Relaxed crystal structures

BaCu4VO(PO4)4 (P4212), relaxed in r2SCAN+U+rVV10:
{"group": "P42_12", "cell": {"a": 9.523, "c": 7.121}, "sites": [["Ba", "2a", 0, 0, 0], ["Cu", "8g", 0.0175, 0.2665, 0.4025], ["V", "2c", 0, 0.5, 0.9834], ["P", "8g", 0.185, 0.7226, 0.7403], ["O", "2c", 0, 0.5, 0.2137], ["O", "8g", 0.0952, 0.6716, 0.9048], ["O", "8g", 0.1188, 0.8425, 0.2724], ["O", "8g", 0.1319, 0.6528, 0.5542], ["O", "8g", 0.1594, 0.1844, 0.2395]]}

SrCuZn(PO4)2 (P-1), relaxed in r2SCAN+U+rVV10:
{"group": "P-1", "cell": {"a": 5.524, "b": 6.655, "c": 9.077, "alpha": 109.33, "beta": 101.77, "gamma": 99.33}, "sites": [["Sr", "2i", 0.2446, 0.2014, 0.4406], ["Cu", "2i", 0.1363, 0.8503, 0.0459], ["Zn", "2i", 0.4993, 0.4066, 0.142], ["P", "2i", 0.1046, 0.5762, 0.2611], ["P", "2i", 0.3414, 0.0236, 0.7972], ["O", "2i", 0.1194, 0.931, 0.8552], ["O", "2i", 0.1252, 0.4079, 0.0984], ["O", "2i", 0.1487, 0.8031, 0.2499], ["O", "2i", 0.157, 0.4812, 0.7068], ["O", "2i", 0.2456, 0.9854, 0.6195], ["O", "2i", 0.3203, 0.5619, 0.3902], ["O", "2i", 0.4434, 0.101, 0.1768], ["O", "2i", 0.462, 0.2707, 0.9048]]}

Sr4CuMn2O9 (P1), relaxed in r2SCAN+U+rVV10:
{"group": "P1", "cell": {"a": 7.787, "b": 9.55, "c": 9.551, "alpha": 60.21, "beta": 89.83, "gamma": 89.97}, "sites": [["Sr", "1a", 0, 0, 0], ["Sr", "1a", 0.0002, 0.3551, 0.2861], ["Sr", "1a", 0.2434, 0.0286, 0.311], ["Sr", "1a", 0.2484, 0.306, 0.6659], ["Sr", "1a", 0.2538, 0.6619, 0.9559], ["Sr", "1a", 0.4987, 0.9713, 0.9713], ["Sr", "1a", 0.5012, 0.3356, 0.333], ["Sr", "1a", 0.5023, 0.6855, 0.6249], ["Sr", "1a", 0.7465, 0.6635, 0.9816], ["Sr", "1a", 0.7482, 0.34, 0.6341], ["Sr", "1a", 0.7519, 0.9956, 0.3098], ["Sr", "1a", 0.9922, 0.6376, 0.6443], ["Cu", "1a", 0.0084, 0.9446, 0.6935], ["Cu", "1a", 0.2488, 0.6678, 0.3638], ["Cu", "1a", 0.4893, 0.2794, 0.0293], ["Mn", "1a", 0.1546, 0.3368, 0.9674], ["Mn", "1a", 0.3442, 0.0046, 0.6363], ["Mn", "1a", 0.5856, 0.6693, 0.3023], ["Mn", "1a", 0.675, 0.0095, 0.6323], ["Mn", "1a", 0.8237, 0.3372, 0.9677], ["Mn", "1a", 0.9127, 0.6702, 0.2989], ["O", "1a", 0.0282, 0.6779, 0.1272], ["O", "1a", 0.0568, 0.5094, 0.4561], ["O", "1a", 0.0565, 0.8228, 0.3114], ["O", "1a", 0.1999, 0.8529, 0.6255], ["O", "1a", 0.2027, 0.9851, 0.8058], ["O", "1a", 0.2224, 0.1777, 0.4807], ["O", "1a", 0.2747, 0.4928, 0.7947], ["O", "1a", 0.297, 0.1674, 0.9872], ["O", "1a", 0.2976, 0.3483, 0.12], ["O", "1a", 0.4384, 0.8271, 0.3007], ["O", "1a", 0.444, 0.5144, 0.468], ["O", "1a", 0.4691, 0.6585, 0.1403], ["O", "1a", 0.5066, 0.0125, 0.4774], ["O", "1a", 0.5068, 0.1472, 0.6596], ["O", "1a", 0.5087, 0.8393, 0.7847], ["O", "1a", 0.6796, 0.3489, 0.1157], ["O", "1a", 0.6805, 0.1747, 0.9818], ["O", "1a", 0.712, 0.495, 0.7972], ["O", "1a", 0.7477, 0.8255, 0.155], ["O", "1a", 0.7487, 0.6723, 0.4549], ["O", "1a", 0.7507, 0.5169, 0.3085], ["O", "1a", 0.7859, 0.1805, 0.4745], ["O", "1a", 0.8168, 0.9964, 0.7948], ["O", "1a", 0.8199, 0.862, 0.6192], ["O", "1a", 0.9899, 0.1846, 0.1368], ["O", "1a", 0.9912, 0.3116, 0.8271], ["O", "1a", 0.9921, 0.492, 0.9618]]}

Ba2La4CuPtO10 (Cmmm), relaxed in r2SCAN+U+rVV10:
{"group": "Cmmm", "cell": {"a": 9.654, "b": 9.718, "c": 5.881}, "sites": [["Ba", "4e", 0.25, 0.25, 0], ["La", "4h", 0.1717, 0, 0.5], ["La", "4j", 0, 0.3237, 0.5], ["Cu", "2a", 0, 0, 0], ["Pt", "2b", 0.5, 0, 0], ["O", "4f", 0.25, 0.25, 0.5], ["O", "8n", 0, 0.1383, 0.239], ["O", "8o", 0.355, 0, 0.2432]]}

Y2CuGe4O12 (P-1), relaxed in r2SCAN+U+rVV10:
{"group": "P-1", "cell": {"a": 4.892, "b": 7.166, "c": 7.876, "alpha": 66.72, "beta": 87.42, "gamma": 77.82}, "sites": [["Y", "2i", 0.0485, 0.768, 0.4539], ["Cu", "1a", 0, 0, 0], ["Ge", "2i", 0.42, 0.3812, 0.7947], ["Ge", "2i", 0.4605, 0.1654, 0.2209], ["O", "2i", 0.2259, 0.4221, 0.6005], ["O", "2i", 0.2279, 0.0652, 0.3885], ["O", "2i", 0.2488, 0.7695, 0.1913], ["O", "2i", 0.2505, 0.0111, 0.7978], ["O", "2i", 0.2612, 0.2988, 0.0091], ["O", "2i", 0.4071, 0.655, 0.7196]]}

Cu2NiTeO6 (I212121), relaxed in r2SCAN+U+rVV10:
{"group": "I2_12_12_1", "cell": {"a": 9.491, "b": 9.503, "c": 9.568}, "sites": [["Cu", "4a", 0.0299, 0, 0.25], ["Cu", "4b", 0.25, 0.4704, 0], ["Cu", "4c", 0, 0.25, 0.0283], ["Cu", "4c", 0, 0.25, 0.5303], ["Ni", "4a", 0.539, 0, 0.25], ["Ni", "4b", 0.25, 0.959, 0], ["Te", "8d", 0.2481, 0.249, 0.2506], ["O", "8d", 0.1047, 0.3691, 0.1689], ["O", "8d", 0.1085, 0.1272, 0.666], ["O", "8d", 0.1246, 0.3318, 0.889], ["O", "8d", 0.1268, 0.1754, 0.3933], ["O", "8d", 0.1743, 0.1042, 0.1318], ["O", "8d", 0.1775, 0.3946, 0.6306]]}

Cu2NiTeO6 (Ibca), relaxed in r2SCAN+U+rVV10:
{"group": "Ibca", "cell": {"a": 9.571, "b": 9.57, "c": 9.418}, "sites": [["Cu", "8c", 0.0306, 0, 0.25], ["Cu", "8d", 0.25, 0.4718, 0], ["Ni", "8e", 0, 0.25, 0.0403], ["Te", "8b", 0.25, 0.25, 0.25], ["O", "16f", 0.1061, 0.3711, 0.1806], ["O", "16f", 0.1341, 0.3299, 0.8967], ["O", "16f", 0.1645, 0.1105, 0.1236]]}

Y2Ga2SnGe2O12 (P-1), no spin, relaxed in r2SCAN+U+rVV10:
{"group": "P-1", "cell": {"a": 4.842, "b": 7.082, "c": 7.92, "alpha": 67.73, "beta": 89.11, "gamma": 82.64}, "sites": [["Y", "2i", 0.0631, 0.7505, 0.4755], ["Sn", "1a", 0, 0, 0], ["Ga", "2i", 0.4191, 0.3638, 0.7905], ["Ge", "2i", 0.4626, 0.1598, 0.2235], ["O", "2i", 0.2476, 0.4195, 0.575], ["O", "2i", 0.2335, 0.0656, 0.3953], ["O", "2i", 0.2315, 0.7719, 0.1963], ["O", "2i", 0.2483, 0.0124, 0.7867], ["O", "2i", 0.2568, 0.2265, 0.0165], ["O", "2i", 0.3786, 0.6408, 0.7595]]}
